Relaxed surfaces of GdNaCs2I6 (Fm-3m)

Miller indices refer to the conventional cell with roughly a = 12.3 Å. A slab's termination, or an adsorbate's site, needn't be the most stable one. Unless it was free, the lattice is the bulk crystal's, which may come from another functional.

A (110) slab (6 Cs, 3 Gd, 18 I and 3 Na atoms, net moment 21 μB), relaxed in r2SCAN with the first 14 atoms held:
30
Lattice="8.7053 0 0 0 12.3111 0 0 0 29.3805" pbc="T T F"
I 2.148 0 12.485
I 6.558 0 12.485
I 2.205 6.156 12.543
I 6.5 6.156 12.543
Na 4.353 0 14.69
Cs 0 3.078 14.69
I 4.353 3.118 14.69
Gd 4.353 6.156 14.69
Cs 0 9.233 14.69
I 4.353 9.193 14.69
I 2.205 6.156 16.838
I 6.5 6.156 16.838
I 2.148 0 16.895
I 6.558 0 16.895
I 2.259 0 8.251
I 6.446 0 8.251
Gd 0 0 10.165
I 0 3.093 10.346
I 0 9.218 10.346
Cs 4.353 2.555 10.539
Na 0 6.156 10.457
Cs 4.353 9.756 10.539
Cs 4.353 2.555 18.842
Cs 4.353 9.756 18.842
Na 0 6.156 18.923
I 0 3.093 19.035
I 0 9.218 19.035
Gd 0 0 19.216
I 2.259 0 21.13
I 6.446 0 21.13

A (100) slab (4 Cs, 2 Gd, 12 I and 2 Na atoms, net moment 14 μB), relaxed in r2SCAN with the first 4 atoms held:
20
Lattice="8.7053 0 0 0 8.7053 0 0 0 28.6911" pbc="T T F"
Cs 4.353 0 14.346
Cs 0 4.353 14.346
I 4.353 4.353 14.305
I 0 0 14.386
I 4.353 4.353 8.192
Cs 4.353 0 8.925
Gd 4.353 4.353 11.181
I 2.209 2.176 11.308
I 6.496 2.176 11.308
I 2.209 6.529 11.308
I 6.496 6.529 11.308
Na 0 0 11.386
Na 4.353 4.353 17.305
I 2.143 2.177 17.383
I 6.562 2.177 17.383
I 2.143 6.529 17.383
I 6.562 6.529 17.383
Gd 0 0 17.51
Cs 0 4.353 19.766
I 0 0 20.499

A (111) slab (8 Cs, 4 Gd, 24 I and 4 Na atoms, net moment 28 μB), relaxed in r2SCAN with the first 18 atoms held:
40
Lattice="8.7053 0 0 0 15.078 0 0 0 30.5956" pbc="T T F"
I 2.148 1.24 13.497
I 6.558 1.24 13.497
Cs 0 5.026 13.521
I 4.353 5.059 13.497
I 2.205 8.779 13.497
I 6.5 8.779 13.497
I 0 12.598 13.497
Cs 4.353 12.565 13.521
Na 4.353 2.513 15.298
Na 0 10.052 15.298
Cs 0 0 17.075
I 2.148 3.786 17.098
I 6.558 3.786 17.098
I 0 7.506 17.098
Cs 4.353 7.539 17.075
I 2.205 11.325 17.098
I 6.5 11.325 17.098
I 4.353 15.045 17.098
Na 0 5.036 8.524
I 0 2.438 9.872
I 2.237 6.344 9.884
I 6.468 6.344 9.884
I 2.201 13.799 10.033
I 6.504 13.799 10.033
I 4.353 10.101 10.06
Cs 0 10.277 10.414
Cs 4.353 2.19 10.484
Gd 4.353 7.618 11.691
Gd 0 15.008 11.651
Gd 0 4.947 18.904
Gd 4.353 12.635 18.945
Cs 0 10.375 20.112
Cs 4.353 2.288 20.182
I 0 2.464 20.535
I 2.151 13.844 20.563
I 6.554 13.844 20.563
I 2.116 6.221 20.712
I 6.59 6.221 20.712
I 4.353 10.127 20.723
Na 4.353 7.529 22.071

A (210) slab (8 Cs, 4 Gd, 24 I and 4 Na atoms, net moment 28 μB), relaxed in r2SCAN with the first 20 atoms held:
40
Lattice="12.3111 0 0 -6.1556 13.7642 0 0 0 28.7134" pbc="T T F"
Gd 0 2.753 12.301
I 3.037 2.753 12.301
Na 6.156 2.753 12.301
I 9.274 2.753 12.301
I 6.156 9.617 12.337
I 0 9.653 12.265
I 0 5.469 13.659
I 6.156 5.542 13.696
Cs -3.078 12.388 13.678
Cs 3.078 12.388 13.678
I 0 1.395 15.018
I 6.156 1.358 15.09
I -3.118 8.259 15.054
Na 0 8.259 15.054
I 3.118 8.259 15.054
Gd 6.156 8.259 15.054
Cs 3.078 4.129 16.43
Cs 9.233 4.129 16.43
I 0 11.048 16.449
I 6.156 10.975 16.412
I 0 8.247 8.158
I -3.042 10.822 9.407
I 3.042 10.822 9.407
Gd 0 10.84 9.583
Na 6.156 11.182 9.632
I 0 4.22 9.682
I 0 13.667 10.615
Cs -2.619 6.847 11.081
Cs 2.619 6.847 11.081
I 6.156 13.709 11.192
Na 6.156 13.736 17.668
I 6.156 7.012 17.827
I 0 6.783 17.905
I -3.095 13.737 17.864
I 3.095 13.737 17.864
Gd 6.156 0.066 17.953
Cs -2.715 9.584 18.663
Cs 2.715 9.584 18.663
I 6.156 2.818 19.054
I 0 12.069 20.414
